Relaxed structures from a DFT study of these cases:
- W in place of one Ti atom 1.0 Å below the Si-terminated C54-TiSi2(111) surface; axes a < b < c
- W in place of one Ti atom 1.8 Å below the Si-terminated C54-TiSi2(111) surface; axes a < b < c
- W in place of one Ti atom 4.7 Å below the Si-terminated C54-TiSi2(111) surface; axes a < b < c

They can include metastable forms, forms that only their symmetry keeps from distorting, and reference structures, such as a clean host or a free molecule. Many lattices were held, and may come from another functional. Learned potentials proposed many of the starting structures, and made any amorphous part.

A slab (36 Si, 17 Ti and 1 W atoms), relaxed in rev-vdW-DF2 with the first 15 atoms held:
54
Lattice="7.6399 0 0 -3.5942 8.9087 0 0 0 24.4" pbc="T T F"
Si 1.923 2.756 5.5
Si -1.822 5.725 5.5
Si 2.073 8.695 5.5
Si 4.988 2.775 6.434
Si 1.243 5.744 6.434
Si -2.502 8.714 6.434
Ti 3.425 0.784 6.756
Ti -0.319 3.754 6.756
Ti 3.576 6.724 6.756
Ti 6.49 0.804 7.689
Ti 2.746 3.773 7.689
Ti -0.999 6.743 7.689
Si 1.183 1.783 8.011
Si 5.079 4.752 8.011
Si 1.334 7.722 8.011
Si 4.26 1.83 8.927
Si 0.515 4.799 8.928
Si 4.409 7.769 8.93
Si -1.101 2.858 9.216
Si 2.792 5.827 9.214
Si -0.954 8.796 9.214
Si 1.949 2.858 10.137
Si -1.798 5.825 10.144
Si 2.095 8.796 10.135
Ti 0.393 0.87 10.506
Ti 4.284 3.833 10.511
Ti 0.54 6.802 10.516
Ti 3.44 0.905 11.415
Ti -0.308 3.889 11.424
Ti 3.587 6.832 11.422
Si 5.782 1.846 11.71
Si 2.037 4.808 11.726
Si -1.713 7.788 11.729
Si 1.252 1.94 12.685
Si 5.128 4.885 12.71
Si 1.39 7.859 12.709
Si 3.651 8.888 12.928
Si 3.52 2.918 13
Si -0.24 5.91 13.013
Si -1.024 2.94 13.741
Si 2.846 5.929 13.746
Si -0.918 8.908 13.764
Ti 5.021 0.978 14.343
Ti 1.28 3.969 14.376
Ti -2.472 6.901 14.365
W 0.497 1 15.012
Ti 4.401 3.934 15.156
Ti 0.62 7.003 15.16
Si 2.767 2.094 15.498
Si -0.925 5.058 15.511
Si 2.945 8.091 15.563
Si -1.061 2.677 16.096
Si 2.848 5.747 16.095
Si -1.082 8.638 16.128

A slab (36 Si, 17 Ti and 1 W atoms), relaxed in rev-vdW-DF2 with the first 15 atoms held:
54
Lattice="7.6399 0 0 -3.5942 8.9087 0 0 0 24.4" pbc="T T F"
Si 1.923 2.756 5.5
Si -1.822 5.725 5.5
Si 2.073 8.695 5.5
Si 4.988 2.775 6.434
Si 1.243 5.744 6.434
Si -2.502 8.714 6.434
Ti 3.425 0.784 6.756
Ti -0.319 3.754 6.756
Ti 3.576 6.724 6.756
Ti 6.49 0.804 7.689
Ti 2.746 3.773 7.689
Ti -0.999 6.743 7.689
Si 1.183 1.783 8.011
Si 5.079 4.752 8.011
Si 1.334 7.722 8.011
Si 4.259 1.827 8.924
Si 0.513 4.799 8.924
Si 4.408 7.771 8.929
Si -1.103 2.863 9.206
Si 2.788 5.832 9.212
Si -0.958 8.802 9.209
Si 1.944 2.854 10.141
Si -1.801 5.827 10.145
Si 2.095 8.8 10.145
Ti 0.39 0.867 10.501
Ti 4.283 3.828 10.505
Ti 0.532 6.804 10.5
Ti 3.441 0.911 11.421
Ti -0.307 3.874 11.419
Ti 3.588 6.85 11.425
Si 5.786 1.848 11.713
Si 2.03 4.817 11.706
Si -1.701 7.792 11.726
Si 1.232 1.907 12.706
Si 5.13 4.881 12.702
Si 1.408 7.819 12.69
Si 3.514 2.944 12.958
Si -0.245 5.902 12.988
Si 3.673 8.873 12.985
Si 2.818 5.931 13.736
Si 2.684 0.002 13.799
Si -1.037 2.969 13.776
W 5.012 0.985 14.179
Ti -2.49 6.911 14.342
Ti 1.297 3.94 14.361
Ti 0.484 1.012 15.149
Ti 4.357 3.97 15.114
Ti 0.6 6.956 15.132
Si 2.86 1.985 15.464
Si -0.968 5.007 15.452
Si 2.878 8.116 15.514
Si 2.775 5.74 16.083
Si 6.406 2.605 16.151
Si -1.135 8.534 16.171

A slab (36 Si, 17 Ti and 1 W atoms), relaxed in rev-vdW-DF2 with the first 15 atoms held:
54
Lattice="7.6399 0 0 -3.5942 8.9087 0 0 0 24.4" pbc="T T F"
Si 1.923 2.756 5.5
Si -1.822 5.725 5.5
Si 2.073 8.695 5.5
Si 4.988 2.775 6.434
Si 1.243 5.744 6.434
Si -2.502 8.714 6.434
Ti 3.425 0.784 6.756
Ti -0.319 3.754 6.756
Ti 3.576 6.724 6.756
Ti 6.49 0.804 7.689
Ti 2.746 3.773 7.689
Ti -0.999 6.743 7.689
Si 1.183 1.783 8.011
Si 5.079 4.752 8.011
Si 1.334 7.722 8.011
Si 4.267 1.838 8.913
Si 0.509 4.807 8.918
Si 4.414 7.766 8.929
Si -1.105 2.859 9.208
Si 2.787 5.831 9.205
Si -0.961 8.824 9.182
Si 1.946 2.857 10.142
Si -1.794 5.834 10.133
Si 2.095 8.792 10.125
Ti 0.382 0.862 10.497
Ti 4.282 3.832 10.497
Ti 0.541 6.805 10.505
W 3.437 0.912 11.404
Ti -0.305 3.87 11.411
Ti 3.583 6.859 11.407
Si 5.804 1.816 11.71
Si 2.044 4.811 11.712
Si -1.698 7.758 11.741
Si 1.226 1.908 12.691
Si 5.142 4.875 12.689
Si 1.392 7.852 12.69
Si 3.491 2.959 12.965
Si -0.231 5.907 12.97
Si 3.663 8.873 12.985
Si -1.064 2.962 13.738
Si 2.849 5.926 13.745
Si -0.892 8.901 13.757
Ti 5.033 0.966 14.336
Ti 1.284 3.936 14.322
Ti -2.456 6.921 14.316
Ti 0.5 1.025 15.122
Ti 4.391 3.995 15.113
Ti 0.645 6.985 15.112
Si 2.818 2.092 15.451
Si -0.936 5.094 15.492
Si 2.967 8.046 15.502
Si -1.102 2.747 16.093
Si 2.77 5.696 16.1
Si -0.984 8.657 16.117
